Relaxed structures from a DFT study of interstitial H in amorphous In-Ga-Sn oxide (In:Ga:Sn = 4:1:1)

They can include metastable forms and reference structures, such as a clean host or a free molecule. Learned potentials proposed many of the starting structures, and made any amorphous part.

A periodic cell (Ga10HIn40O95Sn10, charge -1), relaxed in HSE06:
156
Lattice="12.5734 0 0 0 12.5734 0 0 0 12.5734" pbc="T T T"
Sn 8.513 9.056 0.162
Sn 12.169 9.957 0.233
O 0.772 1.284 0.331
Ga 5.168 1.392 0.303
In 11.338 0.474 0.364
O 6.718 2.342 0.377
O 3.827 4.53 0.418
O 2.506 7.51 0.441
O 1.562 10.491 0.423
In 0.11 3.402 0.514
In 4.481 6.622 0.457
O 4.761 9.068 0.494
O 9.294 7.135 0.716
O 8.776 4.378 0.972
O 11.532 5.422 0.998
O 12.149 8.114 1.006
Ga 5.563 10.832 0.966
In 2.242 12.431 1.038
O 10.795 2.399 1.113
O 6.411 6.241 1.132
In 0.965 6.342 1.095
O 3.728 1.528 1.435
O 11.565 11.385 1.543
In 2.897 9.312 1.614
O 3.829 11.278 1.783
O 1.333 4.294 1.881
O 8.783 9.771 1.918
In 7.238 3.223 2.112
Sn 9.846 5.734 2.186
In 3.593 3.946 2.484
O 4.137 6.255 2.483
O 6.242 11.315 2.652
O 1.222 9.569 3.066
O 9.276 0.249 3.217
In 4.291 0.434 3.235
In 10.424 2.257 3.208
O 5.734 4.221 3.169
Sn 6.205 6.279 3.195
O 1.08 6.814 3.22
O 10.289 7.286 3.333
O 6.827 8.205 3.341
O 11.893 0.906 3.443
O 6.266 1.449 3.426
O 8.163 5.658 3.407
O 2.148 12.433 3.393
O 10.911 4.473 3.475
In 12.14 8.349 3.501
O 8.567 2.906 3.571
O 3.769 8.821 3.555
Sn 8.8 8.804 3.587
In 10.95 11.612 3.586
In 0.443 4.848 3.891
O 3.769 2.443 4.048
O 10.616 9.696 3.976
Sn 7.468 12.471 3.961
Sn 3.145 6.916 4.104
O 2.624 4.917 4.2
In 5.625 9.807 4.236
Ga 1.824 10.751 4.3
O 7.805 10.555 4.594
In 0.844 0.872 4.818
O 0.708 2.969 4.913
O 5.048 6.585 4.905
O 5.041 11.909 4.867
In 9.034 4.375 4.96
O 0.201 11.351 5.049
In 5.673 2.883 5.081
O 8.721 8.246 5.498
O 10.456 2.829 5.642
O 12.029 7.871 5.596
In 2.591 3.375 5.707
O 7.961 0.764 5.767
O 2.781 10.761 5.843
O 7.207 4.061 5.887
O 0.374 5.346 5.999
O 2.615 7.298 6.01
O 10.26 11.519 6.136
O 2.535 1.07 6.186
O 5.799 9.173 6.248
Ga 4.089 12.544 6.331
In 9.978 0.979 6.401
Sn 10.261 7.4 6.402
O 4.343 3.941 6.495
O 9.746 5.513 6.507
In 8.637 10.245 6.518
O 5.34 1.419 6.749
In 12.068 3.594 6.725
O 12.267 0.89 6.801
In 4.672 7.461 6.811
Sn 0.849 7.046 6.984
In 12.172 11.276 7.056
Ga 2.452 10.088 7.528
O 7.2 11.261 7.605
In 7.163 4.964 7.684
O 0.849 8.999 7.672
In 7.178 0.859 7.772
O 1.378 3.32 7.763
O 9.63 8.803 7.793
O 4.236 11.671 7.942
O 11.567 6.899 7.989
O 3.823 8.984 8.02
Sn 5.575 10.163 8.043
In 1.456 1.127 8.054
O 5.441 6.051 8.119
O 9.312 1.299 8.315
In 4.499 2.931 8.253
O 1.47 11.465 8.427
O 6.551 3.202 8.643
O 11.446 4.001 8.765
O 8.315 6.243 8.762
O 1.565 6.378 8.839
O 11.329 10.738 8.834
O 3.24 1.53 9.07
O 6.242 8.588 9.108
In 11.684 8.739 9.092
In 10.209 5.641 9.21
In 8.287 8.332 9.462
In 0.949 4.487 9.587
O 0.154 1.34 9.693
O 6.46 0.761 9.754
In 10.629 2.079 9.792
O 3.796 4.402 9.775
Ga 5.121 5.709 9.883
In 4.414 0.143 10.106
O 8.422 10.408 10.072
O 5.512 10.894 10.081
O 10.326 7.628 10.216
In 1.475 10.801 10.546
In 10.227 11.292 10.475
O 2.982 9.385 10.552
In 6.875 2.703 10.715
In 1.996 7.551 10.714
O 8.901 2.917 10.802
O 6.411 4.885 10.94
O 4.303 6.98 10.938
O 0.297 8.921 10.853
In 5.071 9.021 10.94
Ga 7.13 11.587 10.946
Ga 1.315 1.414 11.072
O 10.243 0.597 11.232
O 1.742 3.249 11.221
O 2.523 0.003 11.258
O 4.688 2.19 11.258
O 9.762 5.355 11.275
O 11.572 3.312 11.384
Ga 3.568 3.63 11.438
O 0.614 6.03 11.438
O 7.546 7.865 11.421
O 12.255 11.487 11.46
H 8.073 0.042 11.639
In 11.101 6.904 12.013
O 10.266 9.737 12.03
In 7.808 5.903 12.131
Ga 9.891 3.641 12.17
O 5.338 12.268 12.28
O 6.971 10.287 12.393

A periodic cell (Ga10HIn40O95Sn10, charge -1), relaxed in r2SCAN:
156
Lattice="12.5734 0 0 0 12.5734 0 0 0 12.5734" pbc="T T T"
In 11.287 0.746 0.224
O 0.874 1.317 0.216
Ga 5.104 1.471 0.249
Sn 8.548 9.196 0.229
Sn 12.199 10.051 0.245
O 6.681 2.381 0.28
O 3.837 4.481 0.321
In 4.47 6.517 0.406
O 2.589 7.569 0.442
O 4.876 9.27 0.385
O 1.601 10.505 0.386
H 9.316 2.177 0.506
In 0.155 3.466 0.562
O 9.277 7.241 0.738
Ga 5.618 10.96 0.883
O 8.674 4.508 1.032
In 2.176 12.46 0.999
O 11.569 5.473 1.125
O 6.396 6.33 1.106
O 12.158 8.219 1.092
In 0.998 6.448 1.162
O 3.678 1.648 1.38
O 11.61 11.59 1.462
In 2.981 9.38 1.573
O 11.594 2.158 1.77
O 3.833 11.403 1.768
O 1.419 4.397 1.869
O 8.983 9.866 2.008
In 7.281 3.116 2.069
Sn 9.825 5.773 2.228
In 3.567 3.931 2.427
O 4.093 6.183 2.446
O 6.268 11.184 2.606
O 8.909 0.336 2.797
O 1.279 9.594 3.045
O 5.764 4.211 3.105
In 10.37 11.514 3.108
In 4.182 0.5 3.204
Sn 6.213 6.269 3.162
O 6.182 1.479 3.308
O 1.062 6.857 3.29
O 10.308 7.356 3.342
O 6.86 8.222 3.278
In 10.389 2.25 3.369
O 2.034 12.458 3.363
O 8.174 5.772 3.506
O 3.817 8.781 3.475
O 8.525 2.948 3.626
O 10.841 4.551 3.585
In 12.146 8.461 3.552
Sn 8.806 8.777 3.66
In 0.398 4.835 3.886
Sn 7.312 12.465 3.924
O 3.749 2.45 4.004
Sn 3.116 6.884 4.075
O 10.604 9.787 4.114
O 2.574 4.888 4.213
In 5.62 9.777 4.186
O 11.174 0.562 4.278
Ga 1.906 10.73 4.314
O 7.855 10.557 4.582
In 0.642 0.73 4.801
O 0.62 2.854 4.797
O 5.139 11.967 4.791
O 5.045 6.58 4.855
In 5.67 2.938 5.01
In 9.008 4.42 5.012
O 0.392 11.214 5.234
In 2.541 3.259 5.621
O 11.971 7.812 5.628
O 8.685 8.21 5.578
O 7.993 0.72 5.668
O 10.373 2.892 5.723
O 3.027 10.648 5.767
O 7.17 4.06 5.916
O 0.32 5.257 6.025
O 2.615 7.29 5.997
O 2.553 0.988 6.1
In 10.058 0.857 6.232
O 5.854 9.146 6.206
Ga 4.153 12.543 6.289
O 4.29 3.953 6.395
Sn 10.22 7.358 6.504
O 10.218 11.394 6.534
In 8.577 10.2 6.562
O 5.393 1.429 6.711
In 12.08 3.424 6.737
O 9.459 5.538 6.72
O 12.278 0.918 6.845
In 4.709 7.412 6.774
Sn 0.834 6.985 6.957
In 12.178 11.16 7.105
Ga 2.463 10.005 7.422
O 7.16 11.298 7.606
In 7.267 0.911 7.727
O 1.455 3.243 7.654
In 7.31 4.947 7.729
O 0.87 8.934 7.66
O 9.638 8.764 7.898
O 4.296 11.717 7.93
In 1.512 1.034 7.994
O 11.556 6.795 8.039
O 3.852 8.946 7.994
Sn 5.565 10.147 7.987
In 4.503 2.957 8.145
O 5.505 5.997 8.073
O 9.346 1.299 8.177
O 1.551 11.42 8.326
O 6.557 3.118 8.623
O 11.543 3.943 8.849
O 1.581 6.378 8.835
O 3.273 1.544 9.01
O 11.593 10.64 8.993
O 8.263 6.162 9.082
O 6.265 8.568 9.067
In 11.691 8.612 9.147
In 1.113 4.432 9.406
In 10.202 5.514 9.357
In 8.292 8.306 9.53
O 0.144 1.295 9.629
In 10.601 2.021 9.717
O 3.765 4.422 9.677
Ga 5.132 5.706 9.832
O 6.712 0.629 9.905
O 8.46 10.483 9.989
In 4.418 0.139 10.072
O 5.476 10.846 10.057
O 10.297 7.577 10.302
In 1.403 10.803 10.43
In 10.321 11.268 10.44
O 8.898 3.131 10.478
O 2.926 9.373 10.484
In 6.883 2.75 10.694
In 1.965 7.543 10.75
Ga 7.114 11.531 10.728
O 4.264 6.952 10.892
O 0.271 8.92 10.923
In 4.984 8.972 10.854
Ga 1.326 1.401 10.992
O 6.373 4.928 10.976
O 4.693 2.195 11.136
O 1.708 3.272 11.113
O 2.529 12.54 11.128
O 9.976 0.55 11.174
Ga 3.544 3.619 11.334
O 9.861 5.292 11.442
O 7.469 8.05 11.512
O 12.27 11.601 11.46
O 0.605 6.083 11.561
O 11.406 2.893 11.666
O 10.301 9.78 12.028
In 7.83 5.999 12.127
In 11.132 6.939 12.112
Ga 9.658 3.485 12.17
O 5.31 12.35 12.212
O 7.297 10.763 12.442

A periodic cell (Ga10HIn40O95Sn10, charge -1), relaxed in HSE06:
156
Lattice="12.5734 0 0 0 12.5734 0 0 0 12.5734" pbc="T T T"
In 11.307 0.75 0.214
O 0.887 1.318 0.21
Ga 5.11 1.474 0.249
Sn 8.559 9.199 0.218
Sn 12.207 10.055 0.233
O 6.677 2.397 0.286
O 3.836 4.467 0.319
In 4.45 6.498 0.416
O 4.856 9.294 0.372
O 1.596 10.516 0.413
H 9.335 2.186 0.528
O 2.594 7.569 0.47
In 0.135 3.473 0.592
O 9.285 7.239 0.751
Ga 5.616 10.961 0.887
O 8.677 4.517 1.037
In 2.186 12.466 0.998
O 11.557 5.478 1.131
O 6.374 6.351 1.114
O 12.158 8.234 1.081
In 0.985 6.466 1.172
O 3.689 1.63 1.384
O 11.587 11.589 1.433
In 2.977 9.386 1.586
O 11.6 2.142 1.768
O 3.822 11.409 1.776
O 1.411 4.407 1.865
O 8.948 9.854 1.999
In 7.29 3.114 2.072
Sn 9.828 5.778 2.234
In 3.564 3.939 2.43
O 4.087 6.152 2.454
O 6.247 11.176 2.62
O 8.892 0.312 2.813
O 5.781 4.21 3.103
O 1.278 9.584 3.075
In 10.373 11.53 3.091
In 4.176 0.499 3.21
Sn 6.214 6.263 3.164
O 6.186 1.472 3.333
O 1.06 6.853 3.295
O 10.303 7.364 3.337
O 6.869 8.203 3.31
In 10.412 2.268 3.366
O 2.023 12.464 3.375
O 8.174 5.761 3.496
O 3.828 8.75 3.46
O 8.551 2.947 3.607
O 10.854 4.553 3.577
In 12.143 8.459 3.568
Sn 8.81 8.784 3.652
In 0.403 4.842 3.897
Sn 7.303 12.45 3.929
O 3.758 2.459 3.99
Sn 3.117 6.873 4.074
O 10.606 9.8 4.069
O 2.563 4.883 4.216
In 5.621 9.758 4.187
O 11.172 0.576 4.267
Ga 1.883 10.743 4.328
O 7.837 10.551 4.586
In 0.634 0.735 4.805
O 0.627 2.854 4.798
O 5.038 6.574 4.848
O 5.115 11.969 4.79
In 5.676 2.933 5.008
In 9 4.415 5
O 0.384 11.237 5.261
In 2.549 3.244 5.608
O 11.962 7.807 5.636
O 8.717 8.245 5.568
O 7.987 0.694 5.672
O 10.379 2.894 5.717
O 3.003 10.618 5.766
O 7.174 4.051 5.916
O 0.308 5.258 6.03
O 2.608 7.255 5.997
O 2.564 0.989 6.104
In 10.041 0.87 6.216
O 5.827 9.137 6.208
Ga 4.171 12.557 6.299
O 4.292 3.916 6.391
Sn 10.214 7.364 6.51
O 10.209 11.415 6.523
In 8.588 10.208 6.554
O 5.423 1.426 6.724
In 12.078 3.427 6.725
O 9.458 5.555 6.663
O 12.282 0.92 6.846
In 4.693 7.409 6.765
Sn 0.824 6.975 6.963
In 12.158 11.215 7.119
Ga 2.447 9.989 7.415
O 1.443 3.231 7.633
O 7.162 11.265 7.613
In 7.278 0.872 7.732
In 7.305 4.953 7.717
O 0.879 8.899 7.678
O 9.615 8.758 7.897
O 4.309 11.707 7.919
In 1.524 1.033 7.991
O 11.543 6.805 8.035
O 3.849 8.944 7.989
Sn 5.557 10.134 7.987
In 4.531 2.953 8.146
O 5.521 6.027 8.073
O 9.345 1.308 8.165
O 1.539 11.41 8.329
O 6.56 3.148 8.639
O 11.53 3.95 8.841
O 1.544 6.343 8.849
O 3.297 1.539 8.984
O 8.296 6.173 9.025
O 11.55 10.63 8.968
O 6.261 8.593 9.105
In 11.698 8.616 9.143
In 1.101 4.392 9.372
In 10.215 5.537 9.369
In 8.291 8.306 9.529
O 0.155 1.32 9.617
In 10.596 2.025 9.712
O 3.812 4.42 9.672
Ga 5.153 5.718 9.836
O 6.71 0.623 9.9
O 8.464 10.488 10.01
In 4.425 0.149 10.07
O 5.452 10.854 10.06
O 10.32 7.579 10.305
In 1.417 10.804 10.428
In 10.327 11.259 10.448
O 8.901 3.104 10.499
O 2.904 9.348 10.481
In 6.886 2.763 10.696
Ga 7.097 11.516 10.728
In 1.94 7.538 10.763
O 4.272 6.949 10.908
O 0.276 8.941 10.908
In 4.944 8.983 10.855
Ga 1.325 1.408 10.988
O 6.405 4.949 10.973
O 4.7 2.195 11.137
O 1.726 3.275 11.07
O 2.529 12.546 11.106
O 10.029 0.549 11.161
Ga 3.553 3.624 11.319
O 9.848 5.296 11.436
O 12.287 11.587 11.444
O 7.523 8.035 11.513
O 0.592 6.127 11.604
O 11.421 2.913 11.675
O 10.306 9.788 12.034
In 11.121 6.936 12.124
Ga 9.666 3.491 12.171
In 7.828 6.005 12.161
O 5.321 12.355 12.222
O 7.287 10.744 12.438

A periodic cell (Ga10HIn40O95Sn10, charge -1), relaxed in r2SCAN:
156
Lattice="12.5734 0 0 0 12.5734 0 0 0 12.5734" pbc="T T T"
Sn 12.263 9.9 0.232
In 11.194 0.474 0.346
O 0.709 1.243 0.309
Ga 5.132 1.496 0.323
O 1.689 10.314 0.26
O 6.769 2.316 0.351
O 3.819 4.451 0.367
In 4.508 6.433 0.401
O 2.621 7.489 0.416
O 4.926 9.288 0.412
In 0.173 3.385 0.467
Sn 8.491 9.164 0.507
O 9.372 7.123 0.71
O 8.776 4.418 0.916
Ga 5.582 11.006 0.909
O 10.804 2.522 1.008
O 11.592 5.402 1.001
O 12.212 8.069 1.048
H 8.854 12.023 0.977
O 6.44 6.221 1.114
In 1.053 6.315 1.098
In 1.773 12.207 1.292
O 3.802 1.763 1.526
O 12.214 11.488 1.54
O 9.586 12.358 1.516
In 3.037 9.299 1.574
O 3.742 11.398 1.737
O 1.384 4.254 1.883
In 7.251 3.303 2.055
Sn 9.876 5.719 2.163
In 3.607 3.805 2.482
O 4.139 6.223 2.452
O 6.233 11.352 2.623
O 1.259 9.553 3.009
In 4.265 0.415 3.191
O 12.028 1.017 3.198
In 10.482 2.322 3.172
O 5.72 4.194 3.163
Sn 6.189 6.259 3.179
O 1.108 6.794 3.228
O 6.773 8.223 3.306
O 10.58 9.775 3.342
In 11.004 11.724 3.331
O 6.28 1.453 3.371
O 8.154 5.647 3.387
O 10.283 7.265 3.353
In 12.14 8.339 3.435
Sn 8.765 8.838 3.381
O 8.581 2.895 3.493
O 10.915 4.488 3.488
O 3.807 8.794 3.524
O 2.102 12.402 3.454
In 0.464 4.81 3.875
O 9.491 0.411 4.036
Sn 7.469 12.55 4.034
Sn 3.137 6.868 4.077
O 3.802 2.345 4.157
O 2.643 4.85 4.199
In 5.607 9.834 4.226
Ga 1.743 10.697 4.321
O 7.808 10.601 4.496
In 0.78 0.855 4.814
O 0.72 2.944 4.912
In 9.011 4.357 4.94
O 5.05 6.552 4.888
O 5.018 11.907 4.88
O 0.072 11.329 4.981
In 5.713 2.776 5.125
O 8.81 8.387 5.328
O 10.425 2.846 5.598
O 11.985 7.951 5.572
In 2.617 3.313 5.727
O 7.693 0.916 5.829
O 2.729 10.662 5.822
O 7.206 3.99 5.897
O 0.229 5.319 5.963
O 2.603 7.216 5.997
In 9.819 0.929 6.196
O 2.492 1.004 6.198
O 5.904 9.143 6.239
Sn 10.196 7.416 6.346
O 10.138 11.432 6.307
Ga 4.071 12.533 6.361
O 4.369 3.946 6.494
In 8.496 10.189 6.516
O 9.398 5.61 6.57
In 12.072 3.458 6.712
O 12.222 0.91 6.755
In 4.705 7.399 6.773
O 5.265 1.378 6.887
Sn 0.819 6.963 6.961
In 12.077 11.303 7.047
Ga 2.438 10.031 7.525
O 7.113 11.304 7.616
In 7.273 4.938 7.677
O 0.892 8.869 7.73
O 1.354 3.271 7.793
O 9.463 8.717 7.785
In 7.182 0.918 7.888
O 11.479 6.856 7.928
O 4.128 11.581 7.949
O 3.839 8.905 7.953
Sn 5.538 10.13 8.024
In 1.451 1.074 8.068
O 5.51 6.006 8.084
O 9.299 1.327 8.195
In 4.484 2.95 8.267
O 1.396 11.41 8.366
O 6.591 3.111 8.685
O 11.33 3.951 8.683
O 11.338 10.636 8.839
O 1.432 6.253 8.85
O 8.2 6.182 9.03
O 3.252 1.503 9.081
O 6.245 8.576 9.13
In 11.716 8.658 9.062
In 10.159 5.634 9.192
In 8.286 8.354 9.568
O 0.11 1.28 9.684
In 10.582 2.023 9.721
In 0.738 4.365 9.675
O 3.846 4.413 9.744
Ga 5.193 5.694 9.849
O 6.714 0.633 9.998
O 8.434 10.506 10.022
O 5.461 10.865 10.103
In 4.387 0.146 10.192
O 10.298 7.687 10.24
O 2.952 9.287 10.406
In 1.479 10.741 10.506
In 10.308 11.196 10.507
In 1.991 7.452 10.65
In 6.928 2.765 10.785
O 8.963 2.97 10.777
Ga 7.106 11.532 10.807
O 4.311 6.931 10.905
O 0.26 8.819 10.889
In 5.006 8.955 10.895
O 6.422 4.925 11.012
Ga 1.28 1.318 11.081
O 10.087 0.539 11.159
O 4.74 2.201 11.198
O 1.759 3.156 11.211
O 2.484 12.5 11.177
O 11.68 3.37 11.255
O 9.847 5.388 11.276
Ga 3.554 3.598 11.366
O 12.258 11.446 11.439
O 0.662 5.969 11.482
O 7.519 8.101 11.592
In 11.163 6.929 12.016
Ga 9.977 3.679 12.147
In 7.873 6.019 12.097
O 5.298 12.38 12.247
O 10.26 9.81 12.263
O 7.363 10.872 12.561

A periodic cell (Ga10HIn40O95Sn10, charge -1), relaxed in HSE06:
156
Lattice="12.5734 0 0 0 12.5734 0 0 0 12.5734" pbc="T T T"
Sn 12.265 9.9 0.22
In 11.211 0.482 0.313
O 0.725 1.239 0.309
Ga 5.149 1.519 0.338
O 1.681 10.319 0.273
O 6.775 2.347 0.355
O 3.823 4.45 0.361
In 4.488 6.428 0.41
O 2.624 7.49 0.448
O 4.901 9.324 0.39
In 0.183 3.393 0.461
Sn 8.502 9.175 0.501
O 9.377 7.117 0.72
O 8.79 4.422 0.924
Ga 5.578 11.015 0.912
O 10.83 2.523 0.995
O 11.58 5.409 1.001
O 12.205 8.081 1.034
H 8.87 12.045 0.979
O 6.422 6.247 1.115
In 1.038 6.332 1.106
In 1.734 12.185 1.329
O 12.2 11.492 1.523
O 9.616 12.388 1.485
O 3.844 1.799 1.556
In 3.033 9.31 1.575
O 3.714 11.422 1.749
O 1.373 4.27 1.872
In 7.268 3.313 2.059
Sn 9.882 5.722 2.166
In 3.628 3.818 2.486
O 4.141 6.189 2.46
O 6.221 11.326 2.63
O 1.242 9.556 3.021
In 10.483 2.331 3.149
In 4.244 0.425 3.2
O 11.996 1.011 3.231
O 5.742 4.197 3.154
Sn 6.192 6.259 3.175
O 1.102 6.791 3.234
O 10.28 7.28 3.331
O 6.791 8.209 3.325
O 10.576 9.787 3.344
In 10.967 11.736 3.301
O 6.28 1.438 3.398
O 8.156 5.641 3.376
In 12.132 8.344 3.449
Sn 8.771 8.835 3.372
O 8.597 2.902 3.486
O 10.925 4.487 3.477
O 3.816 8.76 3.493
O 2.071 12.412 3.468
In 0.47 4.807 3.877
O 9.447 0.396 4.021
Sn 3.136 6.855 4.07
Sn 7.436 12.532 4.059
O 3.821 2.353 4.167
O 2.639 4.84 4.19
In 5.601 9.816 4.223
Ga 1.697 10.707 4.334
O 7.783 10.599 4.511
In 0.76 0.856 4.831
O 0.731 2.94 4.914
In 9.009 4.356 4.933
O 5.044 6.551 4.877
O 4.995 11.907 4.87
O 0.045 11.347 5.005
In 5.719 2.771 5.134
O 8.851 8.427 5.317
O 10.428 2.849 5.601
O 11.976 7.925 5.574
In 2.623 3.3 5.716
O 7.682 0.888 5.846
O 2.704 10.595 5.801
O 7.214 3.977 5.905
O 0.236 5.303 5.968
O 2.596 7.177 5.991
O 2.498 0.992 6.2
In 9.788 0.951 6.176
O 5.865 9.13 6.231
O 10.122 11.475 6.344
Sn 10.187 7.425 6.354
Ga 4.094 12.55 6.368
O 4.362 3.921 6.501
O 9.393 5.63 6.519
In 8.511 10.204 6.514
In 12.078 3.447 6.711
O 12.243 0.927 6.771
In 4.685 7.387 6.763
O 5.29 1.377 6.896
Sn 0.812 6.941 6.964
In 12.057 11.351 7.065
Ga 2.434 10.012 7.51
O 7.108 11.276 7.622
In 7.267 4.939 7.673
O 0.91 8.819 7.75
O 1.345 3.258 7.795
O 9.435 8.714 7.778
In 7.19 0.892 7.902
O 11.466 6.858 7.923
O 4.124 11.545 7.909
O 3.838 8.888 7.958
Sn 5.529 10.112 8.012
In 1.477 1.072 8.073
O 5.525 6.026 8.087
O 9.295 1.345 8.183
In 4.509 2.949 8.273
O 1.386 11.393 8.354
O 6.599 3.122 8.698
O 11.318 3.954 8.679
O 11.331 10.608 8.827
O 1.396 6.22 8.867
O 8.227 6.188 8.981
O 3.294 1.488 9.059
In 11.738 8.644 9.061
In 10.168 5.646 9.2
O 6.245 8.607 9.166
In 8.289 8.352 9.568
O 0.125 1.302 9.678
In 10.577 2.028 9.708
In 0.723 4.33 9.662
O 3.885 4.41 9.745
Ga 5.211 5.708 9.856
O 6.723 0.629 10.005
O 8.445 10.505 10.03
O 5.439 10.883 10.104
In 4.4 0.165 10.225
O 10.32 7.682 10.238
O 2.921 9.263 10.406
In 1.479 10.738 10.493
In 10.32 11.18 10.498
In 1.963 7.441 10.65
In 6.945 2.78 10.787
O 8.979 2.944 10.802
Ga 7.101 11.512 10.798
O 4.322 6.934 10.92
O 0.263 8.832 10.882
In 4.956 8.974 10.884
O 6.461 4.943 10.999
O 10.136 0.527 11.123
Ga 1.283 1.314 11.081
O 2.478 12.494 11.127
O 4.751 2.207 11.21
O 1.773 3.152 11.19
O 11.699 3.391 11.253
O 9.834 5.39 11.271
Ga 3.562 3.603 11.359
O 12.268 11.434 11.427
O 0.657 5.995 11.512
O 7.575 8.098 11.594
In 11.151 6.922 12.025
Ga 9.99 3.693 12.147
In 7.874 6.031 12.125
O 10.265 9.824 12.265
O 5.295 12.401 12.274
O 7.357 10.866 12.556

A periodic cell (Ga10In40O95Sn10), relaxed in r2SCAN:
155
Lattice="12.5734 0 0 0 12.5734 0 0 0 12.5734" pbc="T T T"
O 7.227 10.511 0.06
O 0.648 1.158 0.349
Ga 5.27 1.429 0.32
O 6.908 2.261 0.3
O 4.766 9.156 0.345
Sn 12.207 9.937 0.271
O 1.626 10.306 0.287
O 3.838 4.485 0.418
In 4.458 6.529 0.41
O 2.521 7.471 0.44
In 0.189 3.252 0.515
O 9.225 7.45 0.638
In 10.892 0.466 0.654
O 8.785 4.565 0.827
O 11.437 5.507 0.878
Ga 5.498 10.811 0.894
O 10.771 2.574 1.087
In 0.974 6.275 1.099
O 6.418 6.345 1.057
O 12.17 8.112 1.124
In 1.714 12.187 1.358
O 3.98 1.759 1.549
In 2.956 9.268 1.589
O 12.121 11.525 1.587
O 3.726 11.366 1.687
O 9.293 12.271 1.817
O 1.284 4.282 1.902
In 7.346 3.24 2.021
Sn 9.873 5.796 2.141
In 3.817 3.809 2.493
O 4.207 6.337 2.468
O 6.185 11.326 2.555
O 5.848 4.27 2.984
O 1.259 9.619 3.036
Sn 6.25 6.31 3.111
O 6.923 8.336 3.144
In 4.405 0.37 3.156
O 12.117 1.05 3.216
O 6.566 1.348 3.242
Sn 7.906 12.413 3.23
In 10.638 2.434 3.318
O 1.164 6.828 3.253
O 10.543 9.79 3.278
O 8.725 3.06 3.44
O 8.222 5.799 3.389
O 10.317 7.311 3.351
In 12.18 8.368 3.437
O 11.004 4.62 3.478
Sn 8.838 8.779 3.518
In 11.046 11.746 3.523
O 2.17 12.429 3.475
O 3.817 8.876 3.551
In 0.561 4.856 3.931
Sn 3.203 6.917 4.097
O 9.604 0.555 4.195
O 4.143 2.316 4.189
O 2.783 4.847 4.152
In 5.654 9.918 4.189
O 7.971 10.633 4.318
Ga 1.811 10.736 4.346
In 0.847 0.897 4.84
O 5.156 6.68 4.871
O 4.92 11.871 4.876
O 0.89 2.999 4.954
In 9.087 4.444 4.951
O 0.108 11.347 4.99
In 6.08 2.417 5.246
O 8.798 8.347 5.436
O 10.539 2.908 5.604
In 2.879 3.285 5.638
O 12.013 7.996 5.618
O 7.184 4.172 5.707
O 2.678 10.75 5.917
O 0.284 5.387 6.02
O 2.64 7.246 6.017
O 7.756 1.338 6.05
O 2.523 1.078 6.222
O 5.954 9.261 6.181
O 10.183 11.463 6.218
In 9.822 1.02 6.29
Sn 10.274 7.433 6.42
In 8.526 10.268 6.441
Ga 4.019 12.506 6.362
O 4.542 3.914 6.594
O 9.703 5.565 6.568
In 12.21 3.488 6.726
O 12.269 0.937 6.757
In 4.743 7.506 6.779
O 5.248 1.28 6.973
Sn 0.862 6.998 7.056
In 12.087 11.344 7.06
In 6.904 4.828 7.565
Ga 2.368 10.028 7.582
O 7.218 11.315 7.662
O 9.499 8.766 7.801
O 0.833 8.889 7.825
O 1.41 3.284 7.912
O 3.842 8.999 7.923
In 7.241 0.907 7.997
Sn 5.545 10.241 7.966
O 4.13 11.652 8.019
In 1.433 1.106 8.101
O 11.422 6.889 8.145
O 5.372 6.072 8.151
In 4.401 2.857 8.319
O 9.445 1.116 8.373
O 1.375 11.436 8.403
O 6.54 3.06 8.702
O 11.393 3.838 8.681
O 8.14 6.042 8.755
O 11.226 10.702 8.8
O 1.482 6.237 8.867
O 6.175 8.591 8.903
In 10.036 5.34 8.962
O 3.183 1.47 9.186
In 11.507 8.731 9.159
In 8.12 8.104 9.259
O 0.124 1.225 9.758
In 10.666 2.027 9.823
O 3.787 4.326 9.823
In 0.804 4.351 9.756
Ga 5.086 5.633 9.896
O 6.73 0.63 10.062
O 5.463 10.825 10.114
In 4.397 0.124 10.184
O 2.85 9.234 10.374
O 8.417 10.511 10.364
O 9.886 8.235 10.546
In 1.54 10.776 10.543
In 10.33 11.4 10.475
O 9.026 3.144 10.7
In 1.92 7.401 10.675
In 6.986 2.794 10.779
In 4.979 8.889 10.788
O 4.22 6.913 10.894
O 6.416 4.91 10.974
O 0.005 8.53 10.999
Ga 6.995 11.569 11.021
O 9.86 5.59 11.094
Ga 1.29 1.241 11.156
O 4.773 2.155 11.248
O 10.099 0.635 11.344
O 1.767 3.073 11.331
O 11.7 3.437 11.297
O 7.207 7.945 11.252
O 12.308 11.33 11.336
O 2.558 12.474 11.279
Ga 3.558 3.528 11.474
O 0.713 5.848 11.489
In 11.173 7.033 11.919
Ga 10.043 3.88 12.096
In 7.807 6.063 12.083
Sn 8.627 9.164 12.087
O 5.482 12.291 12.264
O 10.244 10.237 12.465
